Relaxed structures: F-43m AlSb(110) on R3c BiAlO3(11-20)

3 cells of AlSb(110) on 2 of BiAlO3(11-20), with [1-1-2] along [2-201]; the film is strained by +1.2% and +0.2% in the plane and −0.5% along its normal. The learned potential PET-MAD placed the film on the substrate, for up to three pairs of terminations. DFT then relaxed up to 6 Å on each side of the interface, with the rest of the substrate held and the rest of the film rigid, and the same atoms of each slab alone.

The interface (61 Al, 28 Bi, 84 O and 33 Sb atoms), relaxed in r2SCAN+rVV10:
206
Lattice="0.0728 7.5934 0 -10.7756 0 0 0 0 56" pbc="T T F"
O -6.6 2.322 6.957
O -1.212 2.322 6.957
O -6.362 5.783 7.12
O -0.974 5.783 7.12
Bi -5.538 3.905 7.854
Bi -0.15 3.905 7.854
Bi -5.542 0.099 8.032
Bi -0.154 0.099 8.032
O -7.725 0.223 8.02
O -2.337 0.223 8.02
Al -7.655 2.039 8.419
Al -2.267 2.039 8.419
Al -7.65 5.962 8.459
Al -2.262 5.962 8.459
O -7.6 4.07 8.565
O -2.212 4.07 8.565
O -6.21 1.868 9.498
O -0.823 1.868 9.498
O -9.107 6.189 9.477
O -3.719 6.189 9.477
O -8.938 2.037 9.674
O -3.55 2.037 9.674
O -6.343 6.305 9.684
O -0.955 6.305 9.684
O -10.29 4.061 10.685
O -4.903 4.061 10.685
Al -10.466 2.127 10.894
Al -5.079 2.127 10.894
Al -10.407 5.93 10.899
Al -5.02 5.93 10.899
Bi -8.056 0.138 10.988
Bi -2.668 0.138 10.988
Bi -8.051 3.9 10.984
Bi -2.663 3.9 10.984
O -10.279 0.266 11.232
O -4.892 0.266 11.232
O -8.844 5.84 12.107
O -3.456 5.84 12.107
O -6.387 2.368 12.218
O -0.999 2.368 12.218
O -9.074 2.361 12.304
O -3.686 2.361 12.304
O -6.157 5.865 12.414
O -0.769 5.865 12.414
O -7.623 0.262 13.388
O -2.235 0.262 13.388
Bi -10.713 0.044 13.602
Bi -5.325 0.044 13.602
Al -7.752 2.116 13.602
Al -2.364 2.116 13.602
Bi -10.676 3.841 13.602
Bi -5.289 3.841 13.602
Al -7.716 5.913 13.602
Al -2.328 5.913 13.602
O -7.587 4.058 13.816
O -2.199 4.058 13.816
O -6.194 2.068 14.791
O -0.806 2.068 14.791
O -9.063 6.168 14.875
O -3.676 6.168 14.875
O -6.37 6.168 15.005
O -0.982 6.168 15.005
O -8.887 2.068 15.089
O -3.5 2.068 15.089
O -10.28 4.058 16.064
O -4.893 4.058 16.064
Bi -8.019 0.044 16.278
Bi -2.631 0.044 16.278
Al -10.446 2.116 16.278
Al -5.058 2.116 16.278
Bi -7.983 3.841 16.278
Bi -2.595 3.841 16.278
Al -10.41 5.913 16.278
Al -5.022 5.913 16.278
O -10.317 0.262 16.492
O -4.929 0.262 16.492
O -8.851 5.865 17.467
O -3.463 5.865 17.467
O -6.406 2.372 17.551
O -1.018 2.372 17.551
O -9.1 2.372 17.68
O -3.712 2.372 17.68
O -6.157 5.865 17.765
O -0.769 5.865 17.765
O -7.623 0.262 18.74
O -2.235 0.262 18.74
Bi -10.713 0.044 18.954
Bi -5.325 0.044 18.954
Al -7.752 2.116 18.954
Al -2.364 2.116 18.954
Bi -10.676 3.841 18.954
Bi -5.289 3.841 18.954
Al -7.716 5.913 18.954
Al -2.328 5.913 18.954
O -7.587 4.058 19.168
O -2.199 4.058 19.168
O -6.224 2.033 20.183
O -0.806 2.024 20.172
O -3.685 6.214 20.213
O -8.999 6.152 20.301
O -6.342 6.206 20.316
O -3.523 2.024 20.397
O -0.945 6.188 20.355
O -8.877 2.026 20.469
O -10.294 4.043 21.345
O -4.937 4.054 21.325
Bi -8.029 0.168 21.453
Bi -2.69 0.177 21.541
Bi -8.013 3.918 21.606
Al -5.04 5.907 21.628
Al -10.5 2.104 21.7
Bi -2.678 3.853 21.659
Al -10.441 5.924 21.705
Al -5.16 2.182 21.763
O -10.248 0.247 21.883
O -4.888 0.282 21.926
O -3.47 5.755 22.753
O -6.596 2.357 22.923
O -3.715 2.394 22.966
O -8.986 5.62 23.004
O -6.235 5.929 22.983
O -1.038 2.395 23.052
O -9.225 2.529 23.091
O -0.787 5.661 23.159
O -2.68 0.184 24.002
Al -7.633 6.137 23.993
Al -7.845 2.003 24.125
O -7.995 0.256 24.216
Al -2.275 5.898 24.171
Bi -4.888 0.087 24.38
Al -2.554 2.117 24.38
Bi -0.055 3.845 24.368
O -2.338 4.043 24.607
Bi -10.547 0.096 24.829
Bi -4.932 4.561 24.971
O -7.139 5.199 25.353
O -3.92 1.762 25.624
O -8.217 2.748 25.643
O -1.053 1.852 25.652
O -1.276 6.242 25.706
Al -7.806 4.123 26.624
Sb -9.181 6.521 27.312
Al -4.135 1.861 27.359
Al -1.007 6.478 27.435
Sb -1.581 1.49 27.68
Sb -5.37 4.08 27.768
Sb -8.774 3.039 29.188
Al -8.115 0.441 29.274
Sb -5.399 0.38 29.254
Al -0.582 2.999 29.592
Sb -1.84 5.33 29.605
Al -4.465 5.523 29.69
Al -4.49 1.619 31.485
Sb -1.782 1.617 31.546
Al -8.044 4.161 31.501
Sb -8.844 6.735 31.502
Al -0.74 6.725 31.586
Sb -5.392 4.125 31.692
Al -8.038 0.385 33.716
Sb -5.353 0.383 33.717
Sb -8.921 2.914 33.717
Al -0.83 2.916 33.716
Al -4.398 5.447 33.716
Sb -1.712 5.445 33.717
Sb -1.749 1.648 35.887
Al -4.434 1.65 35.886
Al -8.002 4.181 35.886
Sb -5.317 4.179 35.887
Sb -8.884 6.71 35.887
Al -0.794 6.712 35.886
Al -8.038 0.385 38.056
Sb -5.353 0.383 38.056
Sb -8.921 2.914 38.056
Al -0.83 2.916 38.056
Al -4.398 5.447 38.056
Sb -1.712 5.445 38.056
Sb -1.749 1.648 40.226
Al -4.434 1.65 40.225
Al -8.002 4.181 40.225
Sb -5.317 4.179 40.226
Sb -8.884 6.71 40.226
Al -0.794 6.712 40.225
Al -8.038 0.385 42.395
Sb -5.353 0.383 42.395
Sb -8.921 2.914 42.395
Al -0.83 2.916 42.395
Al -4.398 5.447 42.395
Sb -1.712 5.445 42.395
Al -4.423 1.664 44.546
Al -7.991 4.195 44.546
Al -0.783 6.726 44.546
Sb -1.73 1.67 44.584
Sb -5.298 4.201 44.584
Sb -8.866 6.732 44.584
Sb -5.362 0.364 46.699
Sb -8.93 2.896 46.699
Sb -1.722 5.427 46.699
Al -8.05 0.364 46.822
Al -0.843 2.895 46.822
Al -4.41 5.426 46.822
Al -4.165 2.047 48.334
Al -7.733 4.578 48.334
Al -0.525 7.11 48.334
Sb -1.652 1.804 49.128
Sb -5.219 4.335 49.128
Sb -8.787 6.867 49.128

The strained slab of F-43m AlSb(110) alone (33 Al and 33 Sb atoms), relaxed in r2SCAN+rVV10:
66
Lattice="0.0728 7.5934 0 -10.7756 0 0 0 0 35.84" pbc="T T F"
Sb -1.636 1.99 6.848
Sb -5.202 4.522 6.849
Sb -8.77 7.052 6.848
Al -4.151 2.233 7.641
Al -7.717 4.763 7.642
Al -0.509 7.294 7.642
Al -8.036 0.545 9.157
Al -0.828 3.076 9.156
Al -4.396 5.609 9.157
Sb -5.348 0.547 9.278
Sb -8.915 3.078 9.278
Sb -1.707 5.609 9.278
Al -4.408 1.847 11.432
Sb -1.718 1.851 11.394
Al -7.976 4.378 11.432
Sb -5.285 4.382 11.393
Sb -8.853 6.912 11.394
Al -0.767 6.909 11.432
Al -8.024 0.566 13.58
Sb -5.339 0.564 13.58
Sb -8.906 3.095 13.58
Al -0.816 3.097 13.58
Al -4.384 5.628 13.58
Sb -1.698 5.626 13.58
Al -4.42 1.831 15.749
Al -7.988 4.363 15.749
Al -0.78 6.894 15.749
Sb -1.735 1.829 15.75
Sb -5.302 4.361 15.75
Sb -8.87 6.892 15.75
Al -8.024 0.566 17.919
Sb -5.339 0.564 17.92
Sb -8.906 3.095 17.92
Al -0.816 3.097 17.919
Al -4.384 5.628 17.919
Sb -1.698 5.626 17.92
Al -4.42 1.831 20.089
Sb -1.735 1.829 20.089
Al -7.988 4.363 20.089
Sb -5.302 4.361 20.089
Sb -8.87 6.892 20.089
Al -0.78 6.894 20.089
Al -8.024 0.566 22.258
Sb -5.339 0.564 22.259
Sb -8.906 3.095 22.259
Al -0.816 3.097 22.258
Al -4.384 5.628 22.258
Sb -1.698 5.626 22.259
Al -4.409 1.845 24.409
Sb -1.716 1.851 24.447
Al -7.977 4.377 24.409
Sb -5.284 4.382 24.447
Sb -8.851 6.913 24.447
Al -0.769 6.908 24.409
Sb -5.348 0.546 26.562
Sb -8.916 3.077 26.562
Sb -1.708 5.608 26.562
Al -8.036 0.545 26.686
Al -0.828 3.076 26.686
Al -4.396 5.608 26.686
Al -4.151 2.229 28.198
Al -7.719 4.76 28.198
Al -0.511 7.291 28.198
Sb -1.638 1.986 28.992
Sb -5.205 4.517 28.992
Sb -8.773 7.048 28.992

The interface (61 Al, 28 Bi, 84 O and 33 Sb atoms), relaxed in r2SCAN+rVV10:
206
Lattice="0.0728 7.5934 0 -10.7756 0 0 0 0 56" pbc="T T F"
O -8.687 2.393 6.969
O -3.3 2.393 6.969
O -9.256 5.845 7.15
O -3.868 5.845 7.15
O -7.458 0.109 7.824
O -2.07 0.109 7.824
Bi -9.886 3.89 7.759
Bi -4.498 3.89 7.759
Bi -10.605 0.002 8.207
Bi -5.217 0.002 8.207
Al -7.76 1.836 8.355
Al -2.372 1.836 8.355
Al -7.878 6.042 8.405
Al -2.491 6.042 8.405
O -7.944 4.226 8.671
O -2.556 4.226 8.671
O -6.248 1.928 9.349
O -0.86 1.928 9.349
O -6.259 6.167 9.472
O -0.872 6.167 9.472
O -8.953 1.906 9.723
O -3.565 1.906 9.723
O -9.077 6.447 9.678
O -3.689 6.447 9.678
O -10.22 4.067 10.667
O -4.832 4.067 10.667
Al -10.52 2.152 10.839
Al -5.133 2.152 10.839
Al -10.436 5.932 10.923
Al -5.048 5.932 10.923
Bi -8.012 3.925 10.971
Bi -2.624 3.925 10.971
Bi -8.094 0.223 11.108
Bi -2.706 0.223 11.108
O -10.375 0.295 11.274
O -4.987 0.295 11.274
O -6.376 2.397 12.215
O -0.988 2.397 12.215
O -8.861 5.855 12.162
O -3.473 5.855 12.162
O -9.05 2.326 12.314
O -3.662 2.326 12.314
O -6.157 5.865 12.441
O -0.769 5.865 12.441
O -7.623 0.262 13.416
O -2.235 0.262 13.416
Bi -10.713 0.044 13.63
Bi -5.325 0.044 13.63
Al -7.752 2.116 13.63
Al -2.364 2.116 13.63
Bi -10.676 3.841 13.63
Bi -5.289 3.841 13.63
Al -7.716 5.913 13.63
Al -2.328 5.913 13.63
O -7.587 4.058 13.844
O -2.199 4.058 13.844
O -6.194 2.068 14.818
O -0.806 2.068 14.818
O -9.063 6.168 14.903
O -3.676 6.168 14.903
O -6.37 6.168 15.032
O -0.982 6.168 15.032
O -8.887 2.068 15.117
O -3.5 2.068 15.117
O -10.28 4.058 16.091
O -4.893 4.058 16.091
Bi -8.019 0.044 16.305
Bi -2.631 0.044 16.305
Al -10.446 2.116 16.305
Al -5.058 2.116 16.305
Bi -7.983 3.841 16.305
Bi -2.595 3.841 16.305
Al -10.41 5.913 16.305
Al -5.022 5.913 16.305
O -10.317 0.262 16.519
O -4.929 0.262 16.519
O -8.851 5.865 17.494
O -3.463 5.865 17.494
O -6.406 2.372 17.578
O -1.018 2.372 17.578
O -9.1 2.372 17.708
O -3.712 2.372 17.708
O -6.157 5.865 17.792
O -0.769 5.865 17.792
O -7.623 0.262 18.767
O -2.235 0.262 18.767
Bi -10.713 0.044 18.981
Bi -5.325 0.044 18.981
Al -7.752 2.116 18.981
Al -2.364 2.116 18.981
Bi -10.676 3.841 18.981
Bi -5.289 3.841 18.981
Al -7.716 5.913 18.981
Al -2.328 5.913 18.981
O -7.587 4.058 19.195
O -2.199 4.058 19.195
O -6.22 2.098 20.211
O -0.832 2.079 20.19
O -3.668 6.149 20.215
O -9.058 6.187 20.244
O -8.905 2.022 20.426
O -3.54 2.101 20.42
O -0.998 6.143 20.383
O -6.375 6.171 20.421
O -10.214 4.057 21.366
Bi -2.695 0.117 21.491
Bi -2.638 3.958 21.547
O -4.914 4.099 21.501
Bi -8.123 0.111 21.636
Bi -8.014 3.843 21.625
Al -10.463 2.092 21.693
Al -5.089 2.085 21.72
Al -10.442 5.922 21.693
Al -5.049 5.993 21.732
O -10.347 0.232 21.82
O -4.888 0.264 21.752
O -3.392 5.901 22.745
O -8.872 5.808 22.84
O -9.046 2.32 22.953
O -3.65 2.379 23.001
O -0.908 2.481 23.005
O -6.345 2.268 23.098
O -0.84 5.536 23.118
O -6.059 5.931 23.372
Al -2.279 2.03 24.032
O -2.16 0.307 24.2
Al -2.283 6.144 24.171
O -7.544 0.213 24.315
Al -7.87 2.082 24.271
Bi -5.298 3.874 24.298
Al -7.794 5.896 24.271
O -7.493 4.041 24.502
Bi -10.703 4.059 24.48
Bi -5.267 7.425 24.96
O -2.02 3.383 25.14
Bi -10.642 0.023 25.168
O -3.54 5.706 25.381
O -1.076 5.674 25.62
O -8.913 1.979 25.74
O -8.98 5.97 25.68
Al -2.463 4.641 26.386
Sb -4.783 3.392 27.252
Al -5.755 5.886 27.293
Al -9.121 1.482 27.397
Sb -0.985 1.348 27.464
Sb -8.299 6.442 27.592
Sb -1.325 4.793 29.058
Sb -4.664 7.362 29.291
Al -1.939 7.362 29.339
Al -9.465 4.926 29.416
Al -5.615 2.288 29.477
Sb -8.243 2.563 29.568
Al -2.052 3.673 31.412
Al -9.326 1.125 31.526
Sb -1.22 1.12 31.502
Sb -4.709 3.651 31.547
Sb -8.347 6.212 31.488
Al -5.64 6.158 31.474
Sb -8.365 2.376 33.655
Al -5.679 2.374 33.654
Al -9.247 4.905 33.654
Sb -1.157 4.907 33.655
Sb -4.724 7.439 33.655
Al -2.039 7.436 33.654
Al -9.283 1.109 35.824
Sb -1.193 1.111 35.825
Sb -4.761 3.642 35.825
Al -2.075 3.64 35.824
Sb -8.328 6.173 35.825
Al -5.643 6.171 35.824
Sb -8.365 2.376 37.994
Al -5.679 2.374 37.994
Al -9.247 4.905 37.994
Sb -1.157 4.907 37.994
Sb -4.724 7.439 37.994
Al -2.039 7.436 37.994
Al -9.283 1.109 40.163
Sb -1.193 1.111 40.164
Sb -4.761 3.642 40.164
Al -2.075 3.64 40.163
Sb -8.328 6.173 40.164
Al -5.643 6.171 40.163
Sb -8.365 2.376 42.334
Al -5.679 2.374 42.333
Al -9.247 4.905 42.333
Sb -1.157 4.907 42.334
Sb -4.724 7.439 42.334
Al -2.039 7.436 42.333
Al -9.295 1.095 44.484
Sb -1.212 1.089 44.522
Sb -4.779 3.62 44.522
Al -2.087 3.626 44.484
Sb -8.347 6.151 44.522
Al -5.654 6.157 44.484
Sb -8.355 2.394 46.637
Sb -1.147 4.926 46.637
Sb -4.715 7.457 46.637
Al -5.667 2.395 46.76
Al -9.235 4.926 46.76
Al -2.027 7.457 46.76
Al -9.552 0.711 48.272
Al -2.344 3.243 48.272
Al -5.912 5.774 48.272
Sb -1.29 0.954 49.066
Sb -4.858 3.486 49.066
Sb -8.426 6.017 49.066

The interface (61 Al, 28 Bi, 84 O and 33 Sb atoms), relaxed in r2SCAN+rVV10:
206
Lattice="0.0728 7.5934 0 -10.7756 0 0 0 0 56" pbc="T T F"
O -6.263 5.861 7.051
O -0.875 5.861 7.051
O -9.549 2.212 7.206
O -4.161 2.212 7.206
O -7.594 0.384 7.922
O -2.206 0.384 7.922
Bi -5.444 0.047 7.952
Bi -0.056 0.047 7.952
Al -8.064 2.104 8.245
Al -2.676 2.104 8.245
Bi -10.579 3.829 8.17
Bi -5.191 3.829 8.17
O -7.77 3.985 8.265
O -2.383 3.985 8.265
Al -7.569 5.832 8.291
Al -2.182 5.832 8.291
O -6.21 2.132 9.285
O -0.822 2.132 9.285
O -9.052 6.189 9.331
O -3.665 6.189 9.331
O -6.391 6.183 9.649
O -1.003 6.183 9.649
O -8.891 2.035 9.832
O -3.503 2.035 9.832
O -10.261 4.073 10.598
O -4.873 4.073 10.598
Bi -8.012 0.033 10.845
Bi -2.624 0.033 10.845
Al -10.481 2.102 10.835
Al -5.094 2.102 10.835
Al -10.412 5.932 10.847
Al -5.024 5.932 10.847
Bi -7.989 3.825 10.916
Bi -2.601 3.825 10.916
O -10.33 0.254 11.094
O -4.942 0.254 11.094
O -8.849 5.852 12.025
O -3.461 5.852 12.025
O -6.426 2.374 12.114
O -1.038 2.374 12.114
O -9.129 2.416 12.312
O -3.741 2.416 12.312
O -6.157 5.865 12.351
O -0.769 5.865 12.351
O -7.623 0.262 13.326
O -2.235 0.262 13.326
Bi -10.713 0.044 13.54
Bi -5.325 0.044 13.54
Al -7.752 2.116 13.54
Al -2.364 2.116 13.54
Bi -10.676 3.841 13.54
Bi -5.289 3.841 13.54
Al -7.716 5.913 13.54
Al -2.328 5.913 13.54
O -7.587 4.058 13.754
O -2.199 4.058 13.754
O -6.194 2.068 14.728
O -0.806 2.068 14.728
O -9.063 6.168 14.813
O -3.676 6.168 14.813
O -6.37 6.168 14.942
O -0.982 6.168 14.942
O -8.887 2.068 15.027
O -3.5 2.068 15.027
O -10.28 4.058 16.001
O -4.893 4.058 16.001
Bi -8.019 0.044 16.215
Bi -2.631 0.044 16.215
Al -10.446 2.116 16.215
Al -5.058 2.116 16.215
Bi -7.983 3.841 16.215
Bi -2.595 3.841 16.215
Al -10.41 5.913 16.215
Al -5.022 5.913 16.215
O -10.317 0.262 16.429
O -4.929 0.262 16.429
O -8.851 5.865 17.404
O -3.463 5.865 17.404
O -6.406 2.372 17.488
O -1.018 2.372 17.488
O -9.1 2.372 17.618
O -3.712 2.372 17.618
O -6.157 5.865 17.702
O -0.769 5.865 17.702
O -7.623 0.262 18.677
O -2.235 0.262 18.677
Bi -10.713 0.044 18.891
Bi -5.325 0.044 18.891
Al -7.752 2.116 18.891
Al -2.364 2.116 18.891
Bi -10.676 3.841 18.891
Bi -5.289 3.841 18.891
Al -7.716 5.913 18.891
Al -2.328 5.913 18.891
O -7.587 4.058 19.105
O -2.199 4.058 19.105
O -6.187 2.068 20.09
O -0.802 2.075 20.051
O -9.071 6.154 20.11
O -3.694 6.207 20.149
O -1.002 6.168 20.31
O -3.506 2.038 20.382
O -8.897 2.083 20.356
O -6.377 6.146 20.356
O -4.912 4.039 21.397
O -10.245 4.067 21.364
Bi -8.086 0.106 21.5
Bi -2.617 0.085 21.531
Al -10.444 2.086 21.532
Bi -8.007 3.919 21.506
Al -5.035 2.144 21.587
Bi -2.598 3.822 21.646
Al -5.007 5.887 21.612
Al -10.447 5.97 21.602
O -10.302 0.26 21.652
O -4.917 0.235 21.828
O -8.819 5.834 22.591
O -0.997 2.391 22.745
O -3.462 5.895 22.696
O -6.302 2.059 22.895
O -9.078 2.315 22.986
O -3.625 2.261 22.99
O -0.75 5.877 23.133
O -6.048 5.906 23.309
O -7.679 0.148 24.078
Bi -5.422 0.34 24.071
Al -7.64 2.205 24.069
Bi -10.713 3.876 24.127
Al -7.869 5.858 24.093
Al -2.388 5.934 24.111
O -2.123 0.245 24.151
Al -2.254 2.162 24.227
O -7.492 4.042 24.188
O -2.161 4.104 24.3
Bi -10.688 0.261 24.661
Bi -5.282 4.259 24.866
O -0.729 2.199 25.307
O -9.168 5.739 25.329
O -6.714 1.967 25.576
O -3.496 6.084 25.554
Sb -3.596 2.045 26.919
Al -9.328 5.316 27.014
Al -3.046 6.981 26.994
Al -6.231 2.164 27.236
Sb -6.782 4.77 27.408
Sb -0.361 7.15 27.436
Sb -10.616 3.543 28.906
Al -2.553 3.329 29.057
Sb -7.237 0.857 29.283
Al -9.92 1.018 29.267
Sb -3.483 5.847 29.335
Al -6.073 6.046 29.551
Sb -3.49 2.161 31.308
Al -9.863 4.654 31.269
Al -6.196 2.167 31.372
Sb -10.651 7.225 31.39
Al -2.532 7.232 31.394
Sb -7.186 4.642 31.464
Al -9.812 0.892 33.53
Sb -7.127 0.89 33.531
Sb -10.695 3.421 33.531
Al -2.604 3.424 33.53
Al -6.172 5.955 33.53
Sb -3.487 5.953 33.531
Al -6.208 2.158 35.7
Sb -3.523 2.156 35.7
Al -9.776 4.689 35.7
Sb -7.091 4.687 35.7
Sb -10.658 7.218 35.7
Al -2.568 7.22 35.7
Al -9.812 0.892 37.869
Sb -7.127 0.89 37.87
Sb -10.695 3.421 37.87
Al -2.604 3.424 37.869
Al -6.172 5.955 37.869
Sb -3.487 5.953 37.87
Al -6.208 2.158 40.039
Sb -3.523 2.156 40.04
Al -9.776 4.689 40.039
Sb -7.091 4.687 40.04
Sb -10.658 7.218 40.04
Al -2.568 7.22 40.039
Al -9.812 0.892 42.209
Sb -7.127 0.89 42.209
Sb -10.695 3.421 42.209
Al -2.604 3.424 42.209
Al -6.172 5.955 42.209
Sb -3.487 5.953 42.209
Al -6.197 2.172 44.359
Sb -3.504 2.178 44.398
Al -9.765 4.703 44.359
Sb -7.072 4.709 44.398
Sb -10.64 7.24 44.398
Al -2.557 7.234 44.359
Sb -7.136 0.872 46.513
Sb -10.704 3.403 46.513
Sb -3.496 5.934 46.513
Al -9.825 0.872 46.636
Al -2.617 3.403 46.636
Al -6.184 5.934 46.636
Al -2.372 0.024 48.148
Al -5.94 2.555 48.148
Al -9.507 5.086 48.148
Sb -3.426 2.312 48.942
Sb -6.994 4.843 48.942
Sb -10.561 7.374 48.942
